Relaxed surfaces of Pd6Si2P (P-62m)

Miller indices refer to the conventional cell with roughly a = 6.5 Å, c = 3.5 Å. A slab's termination, or an adsorbate's site, needn't be the most stable one. Unless it was free, the lattice is the bulk crystal's, which may come from another functional.

A (11-21) slab (3 P, 18 Pd and 6 Si atoms), relaxed in RPBE with the first 9 atoms held:
27
Lattice="7.4651 0 0 -1.2133 7.3659 0 0 0 20.3015" pbc="T T F"
P 2.519 2.968 9.549
Pd 0.911 1.073 9.625
Pd 4.897 3.432 10.113
Pd 2.59 5.39 10.113
Pd 5.337 6.288 10.061
Pd 3.658 0.848 10.497
Pd 0.242 3.747 10.497
Si 6.252 1.502 10.753
Si 0.466 6.413 10.753
P 0.709 0.836 7.226
Pd 5.431 6.399 7.196
Pd 3.058 1.305 7.69
Pd 0.791 3.23 7.69
Pd 3.622 4.268 7.757
Si 6.125 4.285 8.166
Si 3.233 6.74 8.166
Pd 5.909 1.528 8.279
Pd 0.548 6.079 8.279
Pd 2.511 2.959 12.133
P 4.123 4.858 12.165
Pd 0.683 0.805 12.517
Pd 6.446 5.289 12.48
Pd 4.171 7.219 12.48
Pd 5.343 2.652 12.789
Pd 1.748 5.703 12.789
Si 3.168 0.745 12.895
Si 0.22 3.247 12.895

A (11-21) slab (3 P, 18 Pd and 6 Si atoms), relaxed in RPBE with the first 14 atoms held:
27
Lattice="7.4651 0 0 -1.2133 7.3659 0 0 0 20.3015" pbc="T T F"
Pd 5.431 6.399 5.946
P 0.709 0.836 5.976
Pd 3.058 1.305 6.44
Pd 0.791 3.23 6.44
Pd 3.622 4.268 6.507
Si 6.125 4.285 6.916
Si 3.233 6.74 6.916
Pd 5.909 1.528 7.029
Pd 0.548 6.079 7.029
P 2.519 2.968 8.299
Pd 0.911 1.073 8.375
Pd 5.337 6.288 8.811
Pd 4.897 3.432 8.863
Pd 2.59 5.39 8.863
Pd 3.724 0.844 9.105
Pd 0.227 3.812 9.105
Si 6.18 1.347 9.565
Si 0.324 6.317 9.565
Pd 2.374 2.796 10.825
P 3.97 4.677 10.991
Pd 0.548 0.646 11.248
Pd 6.283 5.108 11.22
Pd 4.019 7.029 11.22
Si 3.047 0.581 11.525
Pd 5.188 2.48 11.53
Si 0.078 3.101 11.525
Pd 1.603 5.522 11.53

A (11-21) slab (3 P, 18 Pd and 6 Si atoms), relaxed in RPBE with the first 13 atoms held:
27
Lattice="7.4651 0 0 -1.2133 7.3659 0 0 0 20.3015" pbc="T T F"
Si 3.168 0.745 6.156
Si 0.22 3.247 6.156
Pd 5.343 2.652 6.263
Pd 1.748 5.703 6.263
Pd 0.683 0.805 6.535
Pd 6.446 5.289 6.572
Pd 4.171 7.219 6.572
Pd 2.511 2.959 6.919
P 4.123 4.858 6.886
Si 6.252 1.502 8.299
Si 0.466 6.413 8.299
Pd 3.658 0.848 8.555
Pd 0.242 3.747 8.555
Pd 4.868 3.492 8.913
Pd 2.655 5.371 8.913
Pd 5.401 6.364 9.008
Pd 0.961 1.133 9.338
P 2.543 2.997 9.713
Pd 5.951 1.576 10.745
Pd 0.588 6.128 10.745
Si 6.145 4.332 10.852
Si 3.276 6.767 10.852
Pd 3.093 1.319 11.401
Pd 0.799 3.266 11.401
Pd 3.667 4.32 11.362
P 0.735 0.866 11.778
Pd 5.467 6.441 11.86

A (11-21) slab with C added as an adsorbate (1 C, 3 P, 18 Pd and 6 Si atoms), relaxed in RPBE with the first 14 atoms held:
28
Lattice="7.4651 0 0 -1.2133 7.3659 0 0 0 20.3015" pbc="T T F"
Pd 5.431 6.399 5.946
P 0.709 0.836 5.976
Pd 3.058 1.305 6.44
Pd 0.791 3.23 6.44
Pd 3.622 4.268 6.507
Si 6.125 4.285 6.916
Si 3.233 6.74 6.916
Pd 5.909 1.528 7.029
Pd 0.548 6.079 7.029
P 2.519 2.968 8.299
Pd 0.911 1.073 8.375
Pd 5.337 6.288 8.811
Pd 4.897 3.432 8.863
Pd 2.59 5.39 8.863
Pd 3.779 0.817 9.038
Pd 0.21 3.84 9.139
Si 0.377 6.306 9.444
Si 6.155 1.329 9.517
Pd 2.412 2.65 10.768
P 4.03 4.559 11.078
Pd 3.957 6.94 11.203
C 0.361 6.673 11.295
Si 3.033 0.461 11.409
Pd 0.172 0.887 11.432
Pd 6.324 5.203 11.448
Pd 5.289 2.507 11.513
Si 0.175 3.228 11.65
Pd 1.751 5.094 11.806

A (11-21) slab with C added as an adsorbate (1 C, 3 P, 18 Pd and 6 Si atoms), relaxed in RPBE with the first 13 atoms held:
28
Lattice="7.4651 0 0 -1.2133 7.3659 0 0 0 20.3015" pbc="T T F"
Si 3.168 0.745 6.156
Si 0.22 3.247 6.156
Pd 5.343 2.652 6.263
Pd 1.748 5.703 6.263
Pd 0.683 0.805 6.535
Pd 6.446 5.289 6.572
Pd 4.171 7.219 6.572
Pd 2.511 2.959 6.919
P 4.123 4.858 6.886
Si 6.252 1.502 8.299
Si 0.466 6.413 8.299
Pd 3.658 0.848 8.555
Pd 0.242 3.747 8.555
Pd 4.843 3.476 8.876
Pd 2.656 5.366 8.889
Pd 5.421 6.34 8.969
Pd 0.917 1.107 9.468
P 2.521 2.974 9.672
Si 6.126 4.38 10.767
Pd 0.72 6.116 10.808
Si 3.294 6.781 10.821
Pd 5.867 1.748 10.874
Pd 3.681 4.343 11.316
Pd 3.057 1.285 11.409
Pd 0.778 3.362 11.394
C 1.143 0.413 11.729
Pd 5.513 6.52 11.754
P 0.101 1.44 12.645

A (11-21) slab (3 P, 18 Pd and 6 Si atoms), relaxed in RPBE with the first 14 atoms held:
27
Lattice="7.4651 0 0 -1.2133 7.3659 0 0 0 20.3015" pbc="T T F"
Pd 5.431 6.399 5.946
P 0.709 0.836 5.976
Pd 3.058 1.305 6.44
Pd 0.791 3.23 6.44
Pd 3.622 4.268 6.507
Si 6.125 4.285 6.916
Si 3.233 6.74 6.916
Pd 5.909 1.528 7.029
Pd 0.548 6.079 7.029
P 2.519 2.968 8.299
Pd 0.911 1.073 8.375
Pd 5.337 6.288 8.811
Pd 4.897 3.432 8.863
Pd 2.59 5.39 8.863
Pd 3.728 0.836 9.099
Pd 0.233 3.816 9.108
Si 6.175 1.341 9.547
Si 0.334 6.325 9.573
Pd 2.415 2.765 10.822
P 3.997 4.655 11.002
Pd 0.502 0.694 11.25
Pd 6.295 5.14 11.22
Pd 3.997 7.018 11.216
Si 2.999 0.513 11.489
Pd 5.277 2.481 11.52
Pd 1.63 5.443 11.542
Si 0.138 3.16 11.552

A (11-21) slab with CH3 added as an adsorbate (1 C, 3 H, 3 P, 18 Pd and 6 Si atoms), relaxed in RPBE with the first 14 atoms held:
31
Lattice="7.4651 0 0 -1.2133 7.3659 0 0 0 20.3015" pbc="T T F"
Pd 5.431 6.399 5.946
P 0.709 0.836 5.976
Pd 3.058 1.305 6.44
Pd 0.791 3.23 6.44
Pd 3.622 4.268 6.507
Si 6.125 4.285 6.916
Si 3.233 6.74 6.916
Pd 5.909 1.528 7.029
Pd 0.548 6.079 7.029
P 2.519 2.968 8.299
Pd 0.911 1.073 8.375
Pd 5.337 6.288 8.811
Pd 4.897 3.432 8.863
Pd 2.59 5.39 8.863
Pd 3.73 0.84 9.099
Pd 0.201 3.866 9.1
Si 6.196 1.352 9.52
Si 0.38 6.345 9.583
Pd 2.499 2.831 10.832
P 4.146 4.723 10.941
Pd 0.515 0.84 11.231
Pd 4.056 7.108 11.224
Pd 6.439 5.245 11.277
Si 3.003 0.556 11.476
Pd 5.535 2.577 11.468
Pd 1.758 5.488 11.541
Si 0.362 3.308 12.068
C 0.488 3.27 13.991
H 0.621 2.233 14.334
H 1.35 3.864 14.332
H -0.423 3.681 14.45

A (11-21) slab with CH3 added as an adsorbate (1 C, 3 H, 3 P, 18 Pd and 6 Si atoms), relaxed in RPBE with the first 14 atoms held:
31
Lattice="7.4651 0 0 -1.2133 7.3659 0 0 0 20.3015" pbc="T T F"
Pd 5.431 6.399 5.946
P 0.709 0.836 5.976
Pd 3.058 1.305 6.44
Pd 0.791 3.23 6.44
Pd 3.622 4.268 6.507
Si 6.125 4.285 6.916
Si 3.233 6.74 6.916
Pd 5.909 1.528 7.029
Pd 0.548 6.079 7.029
P 2.519 2.968 8.299
Pd 0.911 1.073 8.375
Pd 5.337 6.288 8.811
Pd 4.897 3.432 8.863
Pd 2.59 5.39 8.863
Pd 3.712 0.844 9.111
Pd 0.23 3.798 9.111
Si 6.131 1.291 9.528
Si 0.276 6.257 9.528
Pd 2.327 2.742 10.967
Pd 0.432 0.507 11.203
Pd 6.042 4.888 11.198
Pd 3.843 6.754 11.199
Si 2.952 0.456 11.449
Si -0.031 2.984 11.45
Pd 5.089 2.241 11.529
Pd 1.385 5.387 11.53
P 3.805 4.481 12.023
C 3.768 4.438 13.907
H 3.137 3.605 14.243
H 4.785 4.303 14.294
H 3.359 5.381 14.292
